Relaxed structures: Fm-3m NaCl(100) on C2/c Ta2O5(110)

5 cells of NaCl(100) on 2 of Ta2O5(110), with [001] along [001]; the film is strained by −0.1% and −4.7% in the plane and +1.2% along its normal. The learned potential PET-MAD placed the film on the substrate, for up to three pairs of terminations. DFT then relaxed up to 6 Å on each side of the interface, with the rest of the substrate held and the rest of the film rigid, and the same atoms of each slab alone.

The interface (35 Cl, 35 Na, 80 O and 32 Ta atoms), relaxed in r2SCAN+rVV10:
182
Lattice="5.5109 0 0 2.3409 13.3096 0 0 0 50.4" pbc="T T F"
O 6.576 6.513 6.902
O 4.991 13.168 6.902
O 2.091 3.45 7.035
O 6.016 10.105 7.035
Ta 2.144 1.623 7.549
Ta 6.07 8.278 7.549
O 5.141 3.926 7.956
O 3.556 10.581 7.956
O 0.434 1.407 8.055
Ta 1.289 5.003 8.145
O 4.36 8.062 8.055
Ta 5.215 11.658 8.145
O 3.337 1.763 8.912
O 1.752 8.418 8.912
O 2.851 5.627 8.992
O 6.777 12.282 8.992
Ta 4.984 2.69 9.378
Ta 3.399 9.345 9.378
O 5.647 5.959 9.469
O 4.062 12.613 9.469
O 1.294 3.523 9.804
O 5.22 10.177 9.804
O 4.011 3.858 10.538
Ta 4.089 6.007 10.513
O 2.426 10.512 10.538
Ta 2.504 12.662 10.513
O 5.396 1.186 10.616
O 3.811 7.841 10.616
O 2.562 1.565 11.536
O 6.488 8.22 11.536
Ta 2.196 3.437 11.582
O 2.304 5.546 11.634
Ta 6.122 10.092 11.582
O 6.23 12.2 11.634
O 5.046 5.787 12.314
O 3.461 12.442 12.314
O 0.659 3.413 12.574
O 4.585 10.068 12.574
Ta 2.908 0.199 12.8
Ta 1.323 6.854 12.8
O 3.414 3.611 13.083
O 1.829 10.266 13.083
O 4.437 0.906 13.552
O 2.852 7.561 13.552
Ta 4.943 4.319 13.836
Ta 3.358 10.973 13.836
O 1.682 1.105 14.061
O 5.608 7.76 14.061
O 1.221 5.385 14.321
O 5.146 12.04 14.321
O 3.976 5.638 14.969
O 2.391 12.293 14.969
Ta 5.664 1.094 15.094
O 5.304 2.971 15.143
Ta 4.079 7.749 15.094
O 3.719 9.626 15.143
O 2.548 3.305 16
Ta 2.188 5.182 16.049
O 6.474 9.96 16
Ta 6.114 11.837 16.049
O 3.876 0.638 16.173
O 2.291 7.293 16.173
O 1.12 0.891 16.821
O 5.046 7.546 16.821
O 6.17 5.171 17.081
O 4.585 11.826 17.081
Ta 2.908 1.957 17.307
Ta 6.834 8.612 17.307
O 3.414 5.37 17.59
O 7.34 12.024 17.59
O 4.437 2.665 18.059
O 2.852 9.319 18.059
Ta 4.943 6.077 18.343
Ta 3.358 12.732 18.343
O 1.682 2.863 18.568
O 5.608 9.518 18.568
O 2.806 0.489 18.828
O 6.731 7.144 18.828
O 5.555 0.738 19.477
O 3.96 7.392 19.501
Ta 5.657 2.865 19.567
O 5.29 4.735 19.643
Ta 4.07 9.503 19.576
O 3.697 11.375 19.634
Ta 3.804 0.221 20.566
O 3.869 2.429 20.625
O 2.486 5.075 20.592
Ta 2.194 6.911 20.618
O 6.391 11.688 20.577
O 2.257 9.083 20.664
O 1.079 2.744 21.309
O 4.962 9.374 21.351
O 2.224 0.279 21.555
O 6.148 6.957 21.652
Ta 2.909 3.563 21.812
Ta 6.748 10.199 21.836
O 4.99 0.568 22.074
O 3.421 7.224 22.145
O 4.495 4.448 22.492
O 2.839 11.115 22.463
Ta 1.079 1.198 22.845
Ta 4.985 7.828 23.003
O 2.74 2.287 23.186
O 1.831 4.746 23.214
O 5.674 11.406 23.246
O 6.609 8.95 23.257
Ta 5.709 4.489 23.875
Ta 4.003 11.201 23.866
O 5.768 2.567 24.054
O 4.095 9.28 24.133
O 3.615 13.149 24.169
O 5.275 6.411 24.296
Na 0.649 1.157 26.047
Na 3.206 8.813 26.237
Cl 5.863 4.071 26.447
Cl 3.384 11.445 26.379
Cl 3.439 1.096 26.606
Na 5.838 6.691 26.601
Na 3.126 3.696 26.66
Cl 3.07 6.3 26.72
Na 6.138 11.813 26.746
Cl 6.053 9.226 26.75
Cl 0.677 1.118 29.264
Na 3.432 1.126 29.375
Cl 3.288 3.771 29.431
Na 3.202 6.467 29.428
Cl 3.211 9.125 29.444
Na 5.964 9.101 29.44
Na 6.04 3.783 29.477
Cl 5.957 6.427 29.457
Na 3.177 11.759 29.476
Cl 5.922 11.793 29.463
Na 0.671 1.124 32.241
Cl 3.426 1.124 32.241
Na 3.344 3.785 32.241
Cl 6.099 3.785 32.241
Cl 3.261 6.447 32.241
Na 6.016 6.447 32.241
Na 3.178 9.109 32.241
Cl 5.933 9.109 32.241
Cl 3.095 11.771 32.241
Na 5.85 11.771 32.241
Cl 0.671 1.124 35.048
Na 3.426 1.124 35.048
Cl 3.344 3.785 35.048
Na 6.099 3.785 35.048
Na 3.261 6.447 35.048
Cl 6.016 6.447 35.048
Cl 3.178 9.109 35.048
Na 5.933 9.109 35.048
Na 3.095 11.771 35.048
Cl 5.85 11.771 35.048
Na 0.671 1.124 37.856
Cl 3.426 1.124 37.856
Na 3.344 3.785 37.856
Cl 6.099 3.785 37.856
Cl 3.261 6.447 37.856
Na 6.016 6.447 37.856
Na 3.178 9.109 37.856
Cl 5.933 9.109 37.856
Cl 3.095 11.771 37.856
Na 5.85 11.771 37.856
Cl 0.676 1.126 40.649
Cl 3.349 3.788 40.649
Cl 6.021 6.45 40.649
Cl 3.183 9.112 40.649
Cl 5.856 11.774 40.649
Na 3.439 1.129 40.682
Na 6.112 3.791 40.682
Na 3.274 6.453 40.682
Na 5.946 9.115 40.682
Na 3.108 11.777 40.682
Na 0.677 1.126 43.412
Na 3.35 3.788 43.412
Na 6.022 6.45 43.412
Na 3.184 9.112 43.412
Na 5.856 11.774 43.412
Cl 3.433 1.125 43.525
Cl 6.105 3.787 43.525
Cl 3.267 6.449 43.525
Cl 5.939 9.111 43.525
Cl 3.101 11.773 43.525

The strained slab of Fm-3m NaCl(100) alone (35 Cl and 35 Na atoms), relaxed in r2SCAN+rVV10:
70
Lattice="5.5109 0 0 2.3409 13.3096 0 0 0 30.24" pbc="T T F"
Cl 6.105 3.805 6.648
Cl 5.941 9.129 6.648
Cl 3.105 11.79 6.648
Cl 3.435 1.143 6.652
Cl 3.267 6.468 6.651
Na 0.677 1.144 6.766
Na 3.351 3.808 6.763
Na 6.021 6.468 6.764
Na 3.185 9.132 6.766
Na 5.86 11.791 6.765
Cl 0.675 1.138 9.518
Na 3.429 1.141 9.477
Cl 3.345 3.802 9.518
Na 6.102 3.8 9.475
Na 3.262 6.464 9.471
Cl 6.017 6.463 9.515
Cl 3.181 9.123 9.518
Na 5.937 9.125 9.474
Na 3.102 11.784 9.474
Cl 5.856 11.785 9.515
Na 0.671 1.139 12.308
Cl 3.427 1.139 12.308
Na 3.344 3.801 12.308
Cl 6.1 3.801 12.308
Cl 3.261 6.463 12.308
Na 6.017 6.463 12.308
Na 3.178 9.125 12.308
Cl 5.934 9.125 12.308
Cl 3.095 11.787 12.308
Na 5.851 11.787 12.308
Cl 0.671 1.139 15.116
Na 3.427 1.139 15.116
Cl 3.344 3.801 15.116
Na 6.1 3.801 15.116
Na 3.261 6.463 15.116
Cl 6.017 6.463 15.116
Cl 3.178 9.125 15.116
Na 5.934 9.125 15.116
Na 3.095 11.787 15.116
Cl 5.851 11.787 15.116
Na 0.671 1.139 17.924
Cl 3.427 1.139 17.924
Na 3.344 3.801 17.924
Cl 6.1 3.801 17.924
Cl 3.261 6.463 17.924
Na 6.017 6.463 17.924
Na 3.178 9.125 17.924
Cl 5.934 9.125 17.924
Cl 3.095 11.787 17.924
Na 5.851 11.787 17.924
Cl 0.677 1.142 20.716
Na 3.44 1.145 20.749
Cl 3.349 3.804 20.716
Na 6.112 3.807 20.749
Na 3.274 6.469 20.749
Cl 6.022 6.465 20.716
Cl 3.183 9.127 20.716
Na 5.947 9.131 20.749
Na 3.108 11.793 20.749
Cl 5.856 11.789 20.716
Na 0.678 1.141 23.479
Na 3.35 3.803 23.479
Na 6.023 6.465 23.479
Na 3.184 9.127 23.479
Na 5.857 11.789 23.479
Cl 3.433 1.14 23.593
Cl 6.106 3.802 23.593
Cl 3.267 6.464 23.593
Cl 5.94 9.126 23.593
Cl 3.102 11.788 23.593
